Relaxed structures: P42/ncm AuBr(001) on R-3m CuCrO2(1-102)

2 cells of AuBr(001) on 2 of CuCrO2(1-102), with [1-10] along [11-20]; the film is strained by +0.8% and +0.4% in the plane and −0.4% along its normal. The learned potential PET-MAD placed the film on the substrate, for up to three pairs of terminations. DFT then relaxed up to 6 Å on each side of the interface, with the rest of the substrate held and the rest of the film rigid, and the same atoms of each slab alone.

The interface (12 Au, 12 Br, 16 Cr, 16 Cu and 32 O atoms), relaxed in r2SCAN+rVV10:
88
Lattice="5.9385 0 0 0 5.962 0 0 0 50.4" pbc="T T F"
O 0.002 3.904 6.699
O 2.971 3.904 6.699
Cr 1.486 2.896 7.287
Cr 4.455 2.896 7.287
Cu 0.001 5.671 7.269
Cu 2.971 5.671 7.269
O 2.968 1.534 7.663
O 5.937 1.534 7.663
O 1.485 3.154 9.204
O 4.454 3.154 9.204
Cr 2.968 1.928 9.645
Cr 5.938 1.928 9.645
Cu 1.486 4.929 9.697
Cu 4.455 4.929 9.697
O 1.484 0.74 10.178
O 4.453 0.74 10.178
O 0 2.414 11.59
O 2.969 2.414 11.59
Cr 1.485 1.199 12.104
Cr 4.454 1.199 12.104
Cu 0 4.18 12.104
Cu 2.969 4.18 12.104
O 0 5.946 12.619
O 2.969 5.946 12.619
O 1.485 1.718 14.021
O 4.454 1.718 14.021
Cr 0 0.502 14.536
Cr 2.969 0.502 14.536
Cu 1.485 3.484 14.536
Cu 4.454 3.484 14.536
O 1.485 5.25 15.051
O 4.454 5.25 15.051
O 0 1.021 16.453
O 2.969 1.021 16.453
Cu 0 2.787 16.968
Cu 2.969 2.787 16.968
Cr 1.485 5.768 16.968
Cr 4.454 5.768 16.968
O 0 4.553 17.482
O 2.969 4.553 17.482
O 1.485 0.324 18.885
O 4.454 0.324 18.885
Cu 1.485 2.09 19.399
Cu 4.454 2.09 19.399
Cr 0 5.071 19.399
Cr 2.969 5.071 19.399
O 1.486 3.858 19.92
O 4.452 3.858 19.92
O 0 5.547 21.328
O 2.969 5.551 21.329
Cu 0 1.341 21.848
Cu 2.969 1.345 21.859
Cr 1.487 4.348 21.851
Cr 4.452 4.348 21.85
O 0 3.12 22.307
O 2.969 3.123 22.336
O 1.482 4.767 23.803
O 4.457 4.767 23.802
Cu 1.485 0.607 24.17
Cu 4.454 0.607 24.171
Cr 0 3.448 24.192
Cr 2.969 3.462 24.235
O 1.481 2.347 24.694
O 4.457 2.347 24.694
Br 2.979 4.708 27.056
Br 0.011 1.585 27.322
Au 1.523 4.523 29.095
Au 4.434 4.523 29.096
Au 1.51 1.546 29.273
Au 4.45 1.545 29.273
Br 0.01 4.483 31.062
Br 2.98 1.522 31.259
Br 0.012 1.516 33.456
Br 2.982 4.497 33.456
Au 0.015 0.033 35.436
Au 2.986 0.033 35.424
Au 0.016 3.014 35.424
Au 2.984 3.014 35.436
Br 2.982 1.517 37.405
Br 0.013 4.498 37.405
Br 0.02 1.517 39.697
Br 2.989 4.498 39.697
Au 1.502 1.516 41.675
Au 4.467 1.518 41.672
Au 1.498 4.499 41.672
Au 4.471 4.497 41.675
Br 2.986 1.523 43.661
Br 0.017 4.504 43.661

The strained slab of P42/ncm AuBr(001) alone (12 Au and 12 Br atoms), relaxed in r2SCAN+rVV10:
24
Lattice="5.9385 0 0 0 5.962 0 0 0 30.24" pbc="T T F"
Br 0.017 1.527 6.895
Br 2.989 4.509 6.893
Au 1.5 1.521 8.883
Au 4.473 1.519 8.881
Au 1.506 4.499 8.88
Au 4.471 4.502 8.882
Br 2.988 1.518 10.86
Br 0.021 4.498 10.859
Br 0.015 1.514 13.142
Br 2.984 4.495 13.142
Au 0.018 0.032 15.122
Au 2.988 0.032 15.11
Au 0.019 3.013 15.11
Au 2.987 3.013 15.122
Br 2.985 1.515 17.09
Br 0.015 4.496 17.09
Br 0.023 1.516 19.382
Br 2.992 4.497 19.382
Au 1.505 1.515 21.361
Au 4.47 1.516 21.358
Au 1.501 4.497 21.358
Au 4.474 4.496 21.361
Br 2.988 1.521 23.347
Br 0.019 4.502 23.347
